Relaxed structures: amorphous Ta89Al6Zr5 oxide

A learned potential made each cell by melting and quenching, and DFT then relaxed it at 0 K.

A cell of the glass, with its volume free (Al2O70Ta26Zr), relaxed in r2SCAN+rVV10:
99
Lattice="10.7826 0 0 0 10.7826 0 0 0 10.7826" pbc="T T T"
O 3.713 2.333 0.219
O 8.071 2.582 0.325
O 1.644 5.762 0.337
O 8.792 0.117 0.404
O 1.777 8.157 0.383
O 0.658 0.378 0.524
O 6.542 8.777 0.584
Ta 6.446 6.796 0.667
O 4.552 7.012 0.742
Ta 0.102 7.088 0.768
O 10.283 8.876 0.824
O 3.481 10.411 0.926
O 6.614 4.954 1.266
Ta 4.649 1.14 1.561
O 2.391 3.765 1.808
O 7.986 7.123 1.772
Ta 7.485 3.421 1.871
Ta 10.107 10.453 1.959
O 9.934 1.642 2.113
O 5.815 2.5 2.133
O 9.172 4.228 2.302
O 10.513 6.909 2.58
O 5.647 10.598 2.618
O 3.364 1.339 2.947
O 1.018 10.324 2.988
O 4.601 5.05 3.206
O 9.187 9.446 3.211
Ta 2.761 4.826 3.293
Ta 10.165 3.251 3.624
O 2.293 6.674 3.554
Ta 8.453 7.619 3.567
O 7.905 2.449 3.709
O 0.597 4.714 3.666
O 0.859 2.041 4.047
O 7.248 6.017 4.007
O 6.926 8.656 4.104
Ta 2.024 0.554 4.152
Al 0.508 6.533 4.317
O 3.578 9.663 4.352
Ta 5.572 10.011 4.425
O 4.637 7.175 4.701
Ta 5.666 5.629 4.791
O 9.605 6.936 4.841
Al 3.012 7.958 4.758
O 2.826 4.006 4.936
O 5.169 1.064 4.966
O 5.778 3.669 5.08
Ta 6.763 2.109 5.237
O 1.196 8.087 5.196
O 9.461 3.813 5.272
O 7.26 0.08 5.591
O 1.266 0.003 5.803
O 1.322 5.774 6.025
O 5.621 9.172 6.319
O 2.505 2.193 6.431
O 3.203 7.919 6.615
O 10.057 1.672 6.654
O 6.104 5.694 6.727
O 9.341 9.731 6.695
Ta 2.132 4.144 6.769
O 7.495 2.611 6.927
Ta 1.208 7.582 7.12
O 7.655 7.744 7.117
Ta 10.739 0.012 7.222
Ta 9.406 3.463 7.194
Ta 7.443 9.636 7.178
O 3.799 4.808 7.315
O 3.591 10.536 7.317
O 0.378 3.972 7.573
O 10.237 7.142 7.605
Ta 4.358 8.899 7.797
O 8.556 5.084 7.864
Ta 3.384 1.536 7.967
O 5.177 1.885 8.049
O 1.026 9.266 8.012
Ta 5.295 5.348 8.353
O 7.693 0.349 8.48
Ta 8.656 6.866 8.532
O 1.976 6.642 8.618
O 2.502 3.187 8.716
O 6.002 9.425 8.717
O 4.583 7.082 8.759
O 10.532 0.668 9.035
O 9.06 2.678 8.998
Zr 6.919 2.181 9.123
O 8.43 8.8 9.234
O 6.172 3.995 9.282
O 2.418 0.645 9.35
O 3.294 8.899 9.487
O 6.877 6.463 9.656
O 3.773 5.036 10
Ta 3.074 6.93 10.196
Ta 7.298 10.014 10.248
O 9.671 6.517 10.251
Ta 10.007 1.771 10.493
O 6.084 0.789 10.614
O 0.592 3.033 10.632
Ta 2.103 10.093 10.595
Ta 2.475 3.713 10.656

A cell of the glass, with its volume free (Al2O72Ta26Zr2), relaxed in r2SCAN+rVV10:
102
Lattice="11.1345 0 0 0 11.1345 0 0 0 11.1345" pbc="T T T"
O 7.162 1.58 0.024
Zr 4.723 7.441 0.02
O 8.857 7.978 0.124
O 7.615 10.067 0.059
Ta 9.028 1.96 0.225
O 10.645 9.581 0.5
O 3.502 2.085 0.669
O 0.608 7.21 0.7
O 5.906 4.044 0.873
O 3.34 8.598 0.888
Ta 1.591 9.212 0.864
O 1.969 11.051 0.888
Ta 3.95 3.968 1.145
O 10.805 2.165 1.213
O 3.271 5.752 1.198
O 5.364 11.066 1.201
Ta 1.605 1.756 1.283
Ta 8.923 9.549 1.391
Ta 1.109 5.508 1.468
O 9.217 0.323 1.601
O 5.784 7.311 1.844
O 2.069 3.63 1.945
O 8.548 2.78 2.166
O 10.664 4.987 2.322
Ta 6.689 3.431 2.479
O 1.021 8.932 2.652
O 7.32 9.887 2.779
O 0.907 1.081 3.021
O 4.679 3.509 2.965
Ta 5.528 0.028 3.054
Ta 10.21 1.469 3.076
O 9.548 8.872 3.144
O 6.505 1.643 3.248
O 3.901 1.032 3.336
O 7.4 4.905 3.319
O 1.468 6.454 3.416
Ta 5.435 7.804 3.562
O 4.614 9.45 3.55
Zr 9.411 4.694 3.941
Ta 0.069 7.856 3.939
O 10.325 2.87 4.23
O 4.131 6.628 4.175
O 9.424 0.191 4.272
O 9.796 6.594 4.295
Ta 8.279 9.869 4.606
Ta 3.75 2.379 4.727
O 2.547 3.98 4.696
O 6.915 8.036 4.735
O 6.524 10.736 4.934
Ta 2.608 5.797 5.004
O 0.284 9.076 5.247
O 5.101 3.438 5.541
O 8.157 3.668 5.522
O 2.376 1.467 5.725
O 4.694 0.949 5.822
O 9.01 8.606 5.813
O 1.076 6.655 5.884
O 10.588 4.69 5.956
O 6.666 5.806 6.13
Ta 7.781 7.29 6.509
O 8.188 10.724 6.615
O 3.502 5.795 6.65
O 2.364 9.602 6.668
Ta 6.443 4.006 6.811
Ta 3.166 0.096 6.898
Ta 6.313 0.247 6.855
Al 0.689 9.204 6.937
Ta 9.424 3.443 6.969
O 6.591 2.015 7.195
O 9.648 1.64 7.308
O 9.158 6.361 7.276
Ta 0.008 5.999 7.444
O 4.835 10.447 7.596
O 10.974 10.54 7.666
O 7.018 8.193 7.946
O 8.001 3.978 8.044
O 0.112 7.922 7.99
O 2.904 3.252 8.131
O 5.313 4.562 8.169
Ta 9.325 11.093 8.213
O 10.657 4.186 8.339
O 1.602 5.631 8.373
O 2.531 0.665 8.528
Ta 3.467 5.136 8.496
O 7.157 10.996 8.832
O 9.233 9.207 9.128
O 10.325 6.326 9.602
O 3.858 6.607 9.608
O 4.769 1.227 9.723
Ta 3.042 2.173 9.668
O 9.557 0.872 9.908
Ta 7.359 8.532 9.858
Al 10.468 4.626 10.031
Ta 10.666 8.145 10.057
O 1.268 8.893 10.068
O 3.662 4.034 10.305
O 5.538 9.263 10.251
O 6.613 6.956 10.382
Ta 6.052 0.149 10.521
O 1.348 2.062 10.5
O 9.196 3.653 10.672
O 0.749 4.658 11.01

A cell of the glass, with its volume free (Al2O70Ta26Zr), relaxed in r2SCAN+rVV10:
99
Lattice="11.2661 0 0 0 11.2661 0 0 0 11.2661" pbc="T T T"
O 2.153 0.371 0.091
O 5.5 7.178 0.299
Ta 1.938 9.507 0.465
O 3.445 8.431 0.552
O 7.471 5.407 0.714
O 0.414 8.5 0.72
O 2.529 5.728 0.875
O 10.978 5.858 1.073
O 4.76 4.674 1.33
O 5.855 1.735 1.437
Ta 6.27 3.513 1.35
Ta 1.248 4.466 1.361
Ta 9.26 4.917 1.41
Ta 4.25 6.538 1.51
O 6.224 9.999 1.525
O 11.244 0.744 1.592
Ta 9.681 1.756 1.603
O 8.265 3.241 1.596
O 2.01 2.8 1.786
O 10.634 3.493 1.885
Ta 1.844 0.932 2.25
O 2.141 10.195 2.257
Ta 5.405 0.11 2.526
O 3.703 0.977 2.568
O 8.599 0.97 2.897
O 5.651 6.583 2.924
O 3.206 7.442 2.955
O 8.746 5.601 3.054
O 6.521 4.019 3.206
O 1.398 4.903 3.302
O 4.485 10.002 3.601
Ta 6.948 5.734 3.924
O 1.141 0.828 3.986
O 6.33 0.831 3.961
Ta 3 8.947 4.03
O 1.112 9.169 4.302
O 7.754 7.365 4.712
O 9.986 0.251 4.845
Ta 8.103 0.705 4.794
O 7.833 10.096 4.93
Ta 1.305 4.668 5.148
Ta 0.369 10.687 5.172
O 6.031 5.301 5.542
O 11.052 3.642 5.558
O 10.246 9.097 5.635
O 2.571 10.864 5.647
O 3.535 8.244 5.673
O 8.718 2.303 5.863
O 8.464 5.026 5.92
Ta 8.52 8.604 5.866
O 1.018 6.28 5.953
O 2.818 4.128 6.071
O 6.913 0.683 6.48
O 4.132 2.084 6.799
Ta 9.514 3.702 6.769
O 5.006 10.1 6.811
Ta 3.738 0.253 6.903
O 0.349 11.09 7.002
O 5.934 7.311 7.121
Ta 6.965 5.646 7.157
O 8.535 7.123 7.374
Ta 4.405 8.249 7.446
O 0.865 8.441 7.532
O 7.704 9.426 7.496
O 10.969 4.982 7.83
Ta 3.632 3.636 7.873
O 5.23 4.617 7.891
Ta 1.206 6.666 7.932
O 3.07 7.055 8.019
Ta 6.763 11.047 8.037
O 1.685 2.475 8.134
O 7.987 4.221 8.18
O 2.647 0.006 8.44
O 10.156 2.655 8.465
O 2.195 4.843 8.575
Ta 0.362 10.07 8.614
O 5.108 0.502 8.727
O 8.148 0.629 8.858
O 9.974 9.144 8.882
Ta 0.603 3.663 8.981
Ta 8.386 8.11 9.147
O 7.1 6.424 9.242
O 4.669 8.974 9.155
Al 9.611 1.275 9.493
O 11.016 0.272 9.581
O 3.807 2.634 9.63
O 0.555 6.729 9.688
O 1.687 9.491 9.84
Ta 3.53 0.802 10.009
O 7.199 9.338 9.96
Ta 7.676 4.791 10.103
O 6.527 3.436 10.616
O 9.426 4.464 10.621
O 9.254 7.318 10.63
O 0.881 3.724 10.831
O 9.159 1.499 11.144
Al 10.949 7.171 11.119
Zr 5.479 9.148 11.077
O 4.591 11.045 11.148

A cell of the glass, with its volume free (AlO73Ta27Zr2), relaxed in r2SCAN+rVV10:
103
Lattice="11.4363 0 0 0 11.4363 0 0 0 11.4363" pbc="T T T"
O 9.04 4.187 0.221
Ta 10.981 11.237 0.228
O 0.648 9.668 0.253
O 6.983 9.989 0.62
Ta 5.64 8.745 0.819
O 3.946 9.614 0.983
Ta 2.234 8.748 1.121
O 5.278 5.447 1.157
O 0.836 0.748 1.334
O 0.446 7.48 1.347
Ta 1.82 2.589 1.387
Zr 7.782 0.223 1.455
O 5.892 1.025 1.467
O 3.707 3.323 1.544
Ta 7.672 3.693 1.453
O 11.3 3.022 1.626
O 9.516 7.964 1.575
Ta 3.363 5.392 1.81
O 9.879 10.929 1.863
O 2.917 7.227 1.982
O 8.389 2.14 2.119
O 1.667 4.541 2.088
O 3.078 1.106 2.262
O 5.889 7.655 2.27
O 7.765 5.341 2.414
Ta 4.901 1.976 2.702
O 6.056 3.488 2.734
O 1.803 9.899 2.714
Ta 10.728 7.275 2.948
O 10.355 5.429 3.081
Ta 1.651 0.205 3.343
Ta 6.153 5.867 3.301
O 7.799 10.785 3.262
Ta 11.267 3.756 3.359
O 4.171 5.546 3.494
O 1.449 2.436 3.578
Ta 9.567 10.534 3.784
O 0.901 7.284 3.896
O 11.272 0.208 3.991
O 10.042 8.756 4.043
O 5.412 0.922 4.181
O 10.273 2.692 4.541
O 6.935 7.158 4.493
O 3.973 2.779 4.611
O 0.991 4.64 4.685
O 6.338 4.85 4.933
O 2.4 0.254 5.03
Ta 2.332 3.343 5.414
Zr 1.852 6.52 5.483
O 9.279 11.388 5.45
O 9.201 6.585 5.729
O 3.223 8.027 5.755
Ta 10.574 1.275 5.93
Ta 5.067 1.633 5.991
Ta 7.264 6.102 6.082
O 6.986 1.322 6.197
O 0.93 2.232 6.238
O 2.924 4.931 6.165
O 8.046 4.37 6.748
O 0.41 6.864 6.732
O 4.244 0.217 6.839
O 0.264 11.413 6.785
Ta 2.129 0.464 7.048
O 3.164 2.433 7.055
O 5.77 6.773 7.082
O 9.565 2.042 7.317
O 5.634 3.066 7.251
Ta 7.484 2.742 7.374
Ta 10.045 6.891 7.383
Ta 3.424 8.574 7.507
O 2.345 10.072 7.699
O 8.033 6.755 7.944
O 9.986 8.649 7.943
O 5.07 8.852 8.294
O 2.713 7.07 8.354
O 10.257 5.367 8.514
O 8.993 11.304 8.557
O 1.978 1.151 8.803
O 1.876 4.591 8.849
Ta 6.417 7.497 8.837
Al 9.062 9.656 9.005
Ta 2.615 2.93 9.137
O 7.819 2.412 9.219
O 7.531 8.909 9.236
Ta 9.483 1.418 9.458
O 6.102 5.59 9.568
O 10.582 3.016 9.682
O 4.339 3.232 9.739
O 0.334 7.479 9.865
O 11.233 0.545 10.006
Ta 1.844 6.363 9.952
Ta 10.289 4.768 10.322
O 9.456 6.616 10.684
O 5.634 7.754 10.708
O 9.823 9.641 10.654
Ta 5.175 4.629 10.805
O 2.576 7.876 10.905
O 1.967 2.686 10.966
O 0.521 5.219 10.991
O 3.281 5.417 11.125
O 9.089 0.779 11.26
O 6.464 3.413 11.434
Ta 10.497 7.985 11.35

A cell of the glass, with its volume free (Al2O70Ta26Zr), relaxed in r2SCAN+rVV10:
99
Lattice="10.9727 0 0 0 10.9727 0 0 0 10.9727" pbc="T T T"
O 10.784 7.114 0.464
O 3.341 1.397 0.551
O 2.093 8.448 0.637
Ta 2.186 2.844 0.689
O 6.364 7.625 0.726
O 7.026 10.832 0.909
O 4.018 3.878 0.95
O 9.774 4.355 0.995
O 10.755 10.572 1.126
Ta 1.464 6.681 1.222
O 7.779 2.299 1.437
O 1.52 4.665 1.385
O 8.695 8.64 1.392
O 4.123 10.053 1.381
Ta 7.937 4.093 1.517
O 0.56 2.436 1.82
Ta 2.651 9.344 2.29
O 5.453 1.796 2.496
Ta 10.923 4.155 2.522
O 2.828 7.31 2.538
Ta 7.061 8.163 2.492
Ta 7.026 0.751 2.634
O 6.365 4.43 2.578
O 1.696 0.016 2.823
O 2.812 2.665 2.808
Ta 4.672 3.591 2.811
O 8.976 0.511 2.856
O 0.694 8.712 2.885
O 0.357 6.078 2.984
Ta 10.498 10.496 3.143
O 5.463 7.468 3.236
O 6.742 9.857 3.25
O 9.006 4.409 3.302
O 3.857 5.255 3.355
O 8.052 6.842 3.378
Ta 1.873 1.596 4.112
O 3.407 9.082 4.073
Ta 3.912 6.927 4.231
O 0.462 3.332 4.258
O 9.657 9.192 4.282
O 0.093 0.792 4.481
O 7.051 1.256 4.531
Ta 0.512 7.611 4.489
O 4.647 3.205 4.714
O 3.336 0.63 4.775
Ta 8.457 5.555 4.883
O 2.101 6.78 5.039
O 6.968 4.602 5.273
O 9.942 6.934 5.38
O 4.71 5.824 5.663
O 0.886 9.003 5.719
O 4.92 8.346 5.824
Ta 4.006 10.104 5.804
O 9.62 4.357 5.855
Al 8.869 8.538 5.866
O 7.568 7.157 6.043
O 1.622 2.105 6.06
Ta 10.623 2.771 6.071
O 7.774 9.939 6.096
Ta 7.456 0.75 6.279
O 9.205 1.543 6.349
Ta 5.286 3.986 6.282
O 5.34 0.191 6.681
O 6.408 2.54 6.862
Ta 5.8 7.007 7.014
O 2.738 9.952 7.059
O 9.904 8.929 7.262
O 3.953 3.057 7.402
Ta 0.671 9.47 7.613
O 6.062 5.239 7.682
O 0.21 3.226 7.775
O 3.925 6.955 7.836
O 0.645 0.355 8.211
Zr 1.973 2.285 8.245
O 7.236 0.896 8.318
Ta 5.305 1.69 8.363
O 1.534 8.047 8.543
O 6.356 7.725 8.655
O 3.513 0.954 8.791
Ta 3.11 7.446 9.393
O 5.482 3.06 9.582
O 10.66 9.412 9.67
O 2.734 3.581 9.789
O 4.124 8.952 9.842
O 8.061 9.417 9.768
O 5.57 0.384 9.894
O 8.538 6.841 9.94
Ta 7.599 0.143 10.116
O 4.76 5.943 10.068
O 9.299 0.954 10.163
Al 4.339 4.236 10.23
Ta 6.595 6.581 10.206
O 1.014 1.988 10.26
Ta 0.128 0.235 10.375
O 1.965 10.544 10.35
O 2.277 6.152 10.546
Ta 3.799 10.756 10.542
Ta 9.459 8.254 10.699
O 7.12 4.88 10.959

A cell of the glass, with its volume free (Al2O72Ta26Zr2), relaxed in r2SCAN+rVV10:
102
Lattice="10.8807 0 0 0 10.8807 0 0 0 10.8807" pbc="T T T"
O 10.021 6.495 0.028
Ta 8.229 5.941 0.14
O 10.054 10.476 0.308
O 1.369 1.146 0.481
O 0.077 3.326 0.482
O 2.14 6.445 0.79
O 7.457 7.452 1.018
Ta 3.889 5.773 1.096
O 2.968 3.994 1.229
O 4.736 7.556 1.23
O 7.844 10.099 1.294
O 8.484 4.544 1.381
O 5.758 4.819 1.446
Ta 6.143 8.754 1.445
O 3.615 1.382 1.463
Ta 0.587 7.369 1.505
O 0.965 9.435 1.648
Ta 1.916 2.585 1.659
O 5.166 10.558 1.787
Ta 9.714 2.916 2.05
O 9.719 8.164 2.021
O 10.105 1.147 2.346
O 7.786 2.46 2.264
Ta 9.825 9.991 2.341
O 10.844 5.848 2.504
Ta 6.908 4.095 2.693
O 0.642 3.379 2.866
O 3.897 5.832 3.115
O 1.702 7.643 3.122
Ta 4.324 0.923 3.181
O 5.361 2.627 3.215
O 7.699 5.85 3.382
O 6.283 8.698 3.354
O 2.599 2.009 3.499
O 8.487 10.215 3.768
O 9.373 3.628 3.895
O 0.025 9.681 3.952
O 3.476 10.198 4.05
O 6.077 0.506 4.211
Zr 0.053 5.096 4.327
O 6.715 4.155 4.711
Ta 1.088 8.331 4.722
Ta 7.01 9.802 4.76
O 2.034 4.965 4.952
Ta 3.838 5.824 4.961
O 5.6 6.622 5.078
Ta 5.996 2.407 5.199
Ta 7.389 6.122 5.21
O 10.829 6.972 5.187
O 4.147 1.416 5.293
O 7.839 1.972 5.283
O 4.324 3.944 5.282
Zr 2.5 2.948 5.536
O 2.874 7.542 5.55
O 0.426 3.272 5.595
O 7.961 7.951 5.627
Ta 9.439 2.819 5.817
O 9.1 5.071 5.897
Ta 3.479 10.483 5.913
O 1.596 9.77 5.991
O 10.092 1.083 6.242
O 5.315 9.849 6.237
O 7.858 10.333 6.443
O 2.166 1.036 6.591
O 5.901 2.122 7.03
O 4.096 5.967 7.108
O 10.308 9.396 7.11
Ta 0.531 0.16 7.231
O 6.976 5.599 7.185
Al 3.132 7.499 7.4
Ta 8.523 8.906 7.404
O 3.134 3.159 7.515
O 3.377 9.319 7.547
O 9.145 3.356 7.644
Al 8.61 5.148 7.753
O 1.523 7.152 7.95
O 6.703 8.339 7.973
O 9.405 6.925 8.103
Ta 4.574 2.489 8.407
Ta 5.196 9.333 8.441
O 0.255 1.902 8.516
Ta 5.409 5.86 8.629
O 4.791 0.394 8.663
O 5.627 3.972 8.789
O 4.359 7.646 8.834
O 0.939 10.4 8.928
O 8.398 10.031 9.046
O 0.386 4.869 9.076
Ta 0.178 6.749 9.11
Ta 10.249 3.182 9.478
O 8.717 4.685 9.534
O 6.86 6.353 9.723
O 4.257 5.534 10.148
O 3.96 2.165 10.157
O 9.013 1.981 10.42
O 0.734 8.174 10.382
O 5.716 9.51 10.358
Ta 8.246 0.219 10.577
O 6.504 1.062 10.636
O 3.147 10.137 10.612
Ta 4.65 0.482 10.839
Ta 1.242 10.23 10.792
